Relaxed structures from a DFT study of SiH3 adsorbed on Mo(110) precovered with 8.0 O per nm²

They can include metastable forms and reference structures, such as a clean host or a free molecule. Learned potentials proposed many of the starting structures, and made any amorphous part.

A slab (H3Mo64O9Si), relaxed in rev-vdW-DF2 with the first 32 atoms held:
77
Lattice="10.9074 0 0 -3.6358 10.2836 0 0 0 22.5" pbc="T T F"
Mo 0 0 6
Mo 2.727 0 6
Mo 5.454 0 6
Mo 8.181 0 6
Mo -0.909 2.571 6
Mo 1.818 2.571 6
Mo 4.545 2.571 6
Mo 7.272 2.571 6
Mo -1.818 5.142 6
Mo 0.909 5.142 6
Mo 3.636 5.142 6
Mo 6.363 5.142 6
Mo -2.727 7.713 6
Mo 0 7.713 6
Mo 2.727 7.713 6
Mo 5.454 7.713 6
Mo 0.909 1.285 8.226
Mo 3.636 1.285 8.226
Mo 6.363 1.285 8.226
Mo 9.089 1.285 8.226
Mo 0 3.856 8.226
Mo 2.727 3.856 8.226
Mo 5.454 3.856 8.226
Mo 8.181 3.856 8.226
Mo -0.909 6.427 8.226
Mo 1.818 6.427 8.226
Mo 4.545 6.427 8.226
Mo 7.272 6.427 8.226
Mo -1.818 8.998 8.226
Mo 0.909 8.998 8.226
Mo 3.636 8.998 8.226
Mo 6.363 8.998 8.226
Mo 7.281 2.551 10.428
Mo 9.08 5.149 10.41
Mo 0.022 7.71 10.429
Mo 2.726 -0.001 10.478
Mo -0.886 2.57 10.457
Mo 1.829 2.563 10.463
Mo 4.545 2.572 10.478
Mo 0.918 5.12 10.457
Mo 3.658 5.118 10.472
Mo 6.386 5.121 10.458
Mo -2.699 7.698 10.458
Mo 2.751 7.682 10.505
Mo 5.497 7.682 10.485
Mo -3.606 10.271 10.472
Mo 1.829 10.276 10.496
Mo 4.582 10.272 10.506
Mo 8.201 3.786 12.627
Mo 0.004 3.853 12.578
Mo -0.835 6.433 12.628
Mo 6.396 1.187 12.674
Mo 9.066 1.221 12.685
Mo 0.887 1.293 12.749
Mo 3.662 1.267 12.728
Mo 5.512 3.723 12.665
Mo 2.712 3.875 12.749
Mo 4.696 6.282 12.723
Mo 7.352 6.371 12.69
Mo 1.871 6.471 12.684
Mo 6.549 8.904 12.723
Mo -1.673 8.988 12.665
Mo 1.013 8.999 12.674
Mo 3.8 8.882 12.751
O 2.24 0.274 13.881
O 5.001 0.32 13.888
O 7.705 0.293 13.887
O 10.413 0.28 13.878
O 4.125 2.938 13.881
O 1.215 2.997 13.89
O 3.207 5.515 13.878
O 5.186 7.902 13.888
O 2.291 8.063 13.887
H 8.69 3.576 14.4
H -0.477 6.043 14.403
Si 8.853 5.309 14.537
H 8.894 5.279 16.027

A slab (H3Mo64O9Si), relaxed in rev-vdW-DF2 with the first 32 atoms held:
77
Lattice="10.9074 0 0 -3.6358 10.2836 0 0 0 22.5" pbc="T T F"
Mo 0 0 6
Mo 2.727 0 6
Mo 5.454 0 6
Mo 8.181 0 6
Mo -0.909 2.571 6
Mo 1.818 2.571 6
Mo 4.545 2.571 6
Mo 7.272 2.571 6
Mo -1.818 5.142 6
Mo 0.909 5.142 6
Mo 3.636 5.142 6
Mo 6.363 5.142 6
Mo -2.727 7.713 6
Mo 0 7.713 6
Mo 2.727 7.713 6
Mo 5.454 7.713 6
Mo 0.909 1.285 8.226
Mo 3.636 1.285 8.226
Mo 6.363 1.285 8.226
Mo 9.089 1.285 8.226
Mo 0 3.856 8.226
Mo 2.727 3.856 8.226
Mo 5.454 3.856 8.226
Mo 8.181 3.856 8.226
Mo -0.909 6.427 8.226
Mo 1.818 6.427 8.226
Mo 4.545 6.427 8.226
Mo 7.272 6.427 8.226
Mo -1.818 8.998 8.226
Mo 0.909 8.998 8.226
Mo 3.636 8.998 8.226
Mo 6.363 8.998 8.226
Mo 2.708 0.028 10.442
Mo 10.892 0.025 10.43
Mo 1.819 2.586 10.432
Mo 4.564 2.599 10.442
Mo 9.985 2.585 10.427
Mo 8.161 7.71 10.425
Mo 5.42 0.027 10.497
Mo 8.178 0.024 10.49
Mo 7.258 2.585 10.456
Mo 9.075 5.14 10.488
Mo 0.879 5.158 10.509
Mo 3.629 5.157 10.486
Mo 6.355 5.165 10.495
Mo -0.039 7.736 10.483
Mo 2.688 7.746 10.474
Mo 5.443 7.729 10.483
Mo 0.798 1.383 12.634
Mo -1.947 9.043 12.574
Mo 6.271 1.32 12.679
Mo 9.023 1.259 12.669
Mo 3.539 1.402 12.673
Mo 5.479 3.841 12.75
Mo 8.215 3.84 12.688
Mo 0.021 3.877 12.694
Mo 2.719 3.961 12.651
Mo 7.21 6.431 12.652
Mo -1.069 6.536 12.745
Mo 1.739 6.515 12.689
Mo 4.38 6.489 12.74
Mo 3.531 9.019 12.68
Mo 6.313 8.965 12.675
Mo 0.801 9.046 12.8
O 1.399 4.859 13.847
O 4.98 9.948 13.837
O 4.992 2.216 13.912
O -1.317 4.818 13.863
O 4.097 4.83 13.883
O 6.899 4.806 13.862
O 0.416 7.41 13.919
O 5.882 7.359 13.853
O 2.257 9.947 13.891
H -2.088 9.088 14.446
Si 2.197 0.341 14.519
H 0.704 1.188 14.48
H 2.387 0.388 15.997

A slab (H3Mo64O9Si), relaxed in rev-vdW-DF2 with the first 32 atoms held:
77
Lattice="10.9074 0 0 -3.6358 10.2836 0 0 0 22.5" pbc="T T F"
Mo 0 0 6
Mo 2.727 0 6
Mo 5.454 0 6
Mo 8.181 0 6
Mo -0.909 2.571 6
Mo 1.818 2.571 6
Mo 4.545 2.571 6
Mo 7.272 2.571 6
Mo -1.818 5.142 6
Mo 0.909 5.142 6
Mo 3.636 5.142 6
Mo 6.363 5.142 6
Mo -2.727 7.713 6
Mo 0 7.713 6
Mo 2.727 7.713 6
Mo 5.454 7.713 6
Mo 0.909 1.285 8.226
Mo 3.636 1.285 8.226
Mo 6.363 1.285 8.226
Mo 9.089 1.285 8.226
Mo 0 3.856 8.226
Mo 2.727 3.856 8.226
Mo 5.454 3.856 8.226
Mo 8.181 3.856 8.226
Mo -0.909 6.427 8.226
Mo 1.818 6.427 8.226
Mo 4.545 6.427 8.226
Mo 7.272 6.427 8.226
Mo -1.818 8.998 8.226
Mo 0.909 8.998 8.226
Mo 3.636 8.998 8.226
Mo 6.363 8.998 8.226
Mo -0.005 7.721 10.427
Mo 2.694 7.712 10.435
Mo 5.426 7.744 10.443
Mo 2.723 0.019 10.455
Mo 8.17 0.026 10.458
Mo 10.88 0.022 10.502
Mo -0.885 2.58 10.458
Mo 1.801 2.594 10.458
Mo 4.541 2.571 10.46
Mo 7.259 2.573 10.45
Mo 0.923 5.156 10.471
Mo 3.624 5.157 10.485
Mo 6.342 5.16 10.49
Mo 9.084 5.152 10.488
Mo 8.157 7.742 10.501
Mo 1.818 10.282 10.468
Mo 3.607 1.296 12.581
Mo 1.631 6.419 12.643
Mo 3.595 8.919 12.591
Mo 0.924 1.275 12.747
Mo 6.336 1.357 12.732
Mo 9.023 1.456 12.717
Mo -0.048 3.849 12.716
Mo 2.747 3.825 12.748
Mo 5.478 3.899 12.681
Mo 8.14 3.967 12.667
Mo -0.974 6.428 12.662
Mo 4.443 6.493 12.665
Mo 7.07 6.594 12.738
Mo -1.821 8.953 12.672
Mo 0.851 9.013 12.68
Mo 6.269 9.113 12.773
O 4.928 0.351 13.825
H 7.795 2.346 13.812
O 4.123 4.911 13.841
O -0.396 2.224 13.928
O 2.401 2.16 13.906
O -1.36 4.843 13.873
O 1.392 4.84 13.863
O 6.811 4.892 13.868
O -2.315 7.352 13.854
O -3.127 9.877 13.889
H 3.261 9.063 14.42
Si 4.576 10.099 14.511
H 4.557 10.282 15.992

A slab (H3Mo64O9Si), relaxed in rev-vdW-DF2 with the first 32 atoms held:
77
Lattice="10.9074 0 0 -3.6358 10.2836 0 0 0 22.5" pbc="T T F"
Mo 0 0 6
Mo 2.727 0 6
Mo 5.454 0 6
Mo 8.181 0 6
Mo -0.909 2.571 6
Mo 1.818 2.571 6
Mo 4.545 2.571 6
Mo 7.272 2.571 6
Mo -1.818 5.142 6
Mo 0.909 5.142 6
Mo 3.636 5.142 6
Mo 6.363 5.142 6
Mo -2.727 7.713 6
Mo 0 7.713 6
Mo 2.727 7.713 6
Mo 5.454 7.713 6
Mo 0.909 1.285 8.226
Mo 3.636 1.285 8.226
Mo 6.363 1.285 8.226
Mo 9.089 1.285 8.226
Mo 0 3.856 8.226
Mo 2.727 3.856 8.226
Mo 5.454 3.856 8.226
Mo 8.181 3.856 8.226
Mo -0.909 6.427 8.226
Mo 1.818 6.427 8.226
Mo 4.545 6.427 8.226
Mo 7.272 6.427 8.226
Mo -1.818 8.998 8.226
Mo 0.909 8.998 8.226
Mo 3.636 8.998 8.226
Mo 6.363 8.998 8.226
Mo 2.714 0.02 10.439
Mo 10.894 0.017 10.425
Mo 1.808 2.591 10.436
Mo 9.966 2.596 10.449
Mo 8.166 7.702 10.436
Mo 5.42 0.022 10.493
Mo 8.172 0.016 10.507
Mo 4.563 2.594 10.452
Mo 7.267 2.585 10.468
Mo 9.079 5.149 10.457
Mo 0.871 5.162 10.515
Mo 3.612 5.162 10.479
Mo 6.352 5.159 10.473
Mo -0.036 7.742 10.475
Mo 2.693 7.743 10.484
Mo 5.434 7.732 10.467
Mo 0.798 1.384 12.631
Mo 7.212 6.422 12.568
Mo -1.92 9.06 12.578
Mo 6.271 1.327 12.723
Mo 9.065 1.254 12.693
Mo 3.536 1.387 12.662
Mo -0.016 3.892 12.697
Mo 2.666 3.945 12.657
Mo 5.38 3.871 12.655
Mo -1.073 6.524 12.735
Mo 1.745 6.537 12.679
Mo 3.55 9.026 12.685
Mo 6.335 8.968 12.663
Mo 8.136 3.849 12.755
Mo 4.454 6.444 12.756
Mo 0.84 9.066 12.811
O 1.365 4.867 13.838
O 5.951 7.31 13.845
O 5.029 9.885 13.845
O 7.774 2.221 13.894
O 4.975 2.281 13.884
O -1.396 4.838 13.878
O 4.081 4.808 13.883
O 0.406 7.421 13.899
O 2.275 9.929 13.926
Si 2.192 0.374 14.533
H 0.688 1.209 14.476
H -2.06 9.11 14.453
H 2.361 0.422 16.014

A slab (H3Mo64O9Si), relaxed in rev-vdW-DF2 with the first 32 atoms held:
77
Lattice="10.9074 0 0 -3.6358 10.2836 0 0 0 22.5" pbc="T T F"
Mo 0 0 6
Mo 2.727 0 6
Mo 5.454 0 6
Mo 8.181 0 6
Mo -0.909 2.571 6
Mo 1.818 2.571 6
Mo 4.545 2.571 6
Mo 7.272 2.571 6
Mo -1.818 5.142 6
Mo 0.909 5.142 6
Mo 3.636 5.142 6
Mo 6.363 5.142 6
Mo -2.727 7.713 6
Mo 0 7.713 6
Mo 2.727 7.713 6
Mo 5.454 7.713 6
Mo 0.909 1.285 8.226
Mo 3.636 1.285 8.226
Mo 6.363 1.285 8.226
Mo 9.089 1.285 8.226
Mo 0 3.856 8.226
Mo 2.727 3.856 8.226
Mo 5.454 3.856 8.226
Mo 8.181 3.856 8.226
Mo -0.909 6.427 8.226
Mo 1.818 6.427 8.226
Mo 4.545 6.427 8.226
Mo 7.272 6.427 8.226
Mo -1.818 8.998 8.226
Mo 0.909 8.998 8.226
Mo 3.636 8.998 8.226
Mo 6.363 8.998 8.226
Mo 2.727 0.015 10.435
Mo 5.418 0.014 10.446
Mo 10.898 0.019 10.424
Mo 4.576 2.596 10.434
Mo 9.982 2.581 10.441
Mo 8.176 7.705 10.418
Mo 8.152 0.029 10.498
Mo 1.832 2.58 10.465
Mo 7.254 2.584 10.498
Mo -1.812 5.14 10.476
Mo 3.626 5.139 10.472
Mo 0.866 5.159 10.488
Mo 6.389 5.153 10.473
Mo -0.02 7.724 10.489
Mo 2.69 7.742 10.491
Mo 5.436 7.732 10.502
Mo 3.624 1.289 12.645
Mo 2.7 3.881 12.591
Mo 7.245 6.428 12.648
Mo -1.963 9.024 12.55
Mo 9.097 1.248 12.708
Mo 0.786 1.35 12.653
Mo 6.299 1.284 12.688
Mo 0.034 3.872 12.7
Mo 8.221 3.854 12.743
Mo -1.021 6.493 12.745
Mo 1.805 6.467 12.744
Mo 4.486 6.461 12.663
Mo 6.32 8.96 12.675
Mo 0.796 9.051 12.736
Mo 3.416 9.118 12.719
Mo 5.404 3.983 12.788
O 5.918 7.344 13.836
O 4.979 9.908 13.842
O 7.675 2.178 13.851
O 4.069 2.989 13.851
O -1.283 4.816 13.9
O 1.457 4.784 13.872
O 6.841 4.841 13.881
O 3.212 7.423 13.879
O 0.409 7.463 13.891
H -2 9.003 14.435
Si 2.232 0.268 14.511
H 0.767 1.18 14.499
H 2.417 0.315 15.991

A slab (Mo64O9), relaxed in rev-vdW-DF2 with the first 32 atoms held:
73
Lattice="10.9074 0 0 -3.6358 10.2836 0 0 0 22.5" pbc="T T F"
Mo 0 0 6
Mo 2.727 0 6
Mo 5.454 0 6
Mo 8.181 0 6
Mo -0.909 2.571 6
Mo 1.818 2.571 6
Mo 4.545 2.571 6
Mo 7.272 2.571 6
Mo -1.818 5.142 6
Mo 0.909 5.142 6
Mo 3.636 5.142 6
Mo 6.363 5.142 6
Mo -2.727 7.713 6
Mo 0 7.713 6
Mo 2.727 7.713 6
Mo 5.454 7.713 6
Mo 0.909 1.285 8.226
Mo 3.636 1.285 8.226
Mo 6.363 1.285 8.226
Mo 9.089 1.285 8.226
Mo 0 3.856 8.226
Mo 2.727 3.856 8.226
Mo 5.454 3.856 8.226
Mo 8.181 3.856 8.226
Mo -0.909 6.427 8.226
Mo 1.818 6.427 8.226
Mo 4.545 6.427 8.226
Mo 7.272 6.427 8.226
Mo -1.818 8.998 8.226
Mo 0.909 8.998 8.226
Mo 3.636 8.998 8.226
Mo 6.363 8.998 8.226
Mo 10.894 0.022 10.43
Mo 1.791 2.575 10.448
Mo 9.957 2.597 10.447
Mo 2.714 0.001 10.465
Mo 5.428 0.021 10.478
Mo 8.173 0.016 10.506
Mo 4.535 2.573 10.482
Mo 7.265 2.588 10.463
Mo 9.078 5.148 10.451
Mo 0.877 5.156 10.514
Mo 3.611 5.162 10.478
Mo 6.345 5.154 10.47
Mo -0.025 7.726 10.461
Mo 2.699 7.741 10.476
Mo 5.435 7.732 10.464
Mo 8.174 7.722 10.456
Mo 0.88 1.335 12.56
Mo 7.218 6.426 12.573
Mo -1.903 9.093 12.579
Mo 9.093 1.257 12.688
Mo 3.533 1.4 12.67
Mo 6.3 1.355 12.717
Mo -0.003 3.844 12.699
Mo 8.145 3.849 12.746
Mo 2.675 3.948 12.657
Mo 5.396 3.893 12.666
Mo -1.1 6.51 12.713
Mo 1.734 6.54 12.679
Mo 4.451 6.469 12.75
Mo 3.554 9.035 12.673
Mo 6.356 8.965 12.673
Mo 0.853 9.076 12.751
O 1.366 4.879 13.824
O 5.029 9.882 13.834
O 7.785 2.218 13.89
O 4.924 2.267 13.861
O -1.367 4.824 13.858
O 4.088 4.819 13.879
O 5.951 7.312 13.851
O 0.345 7.469 13.862
O 2.249 9.96 13.895
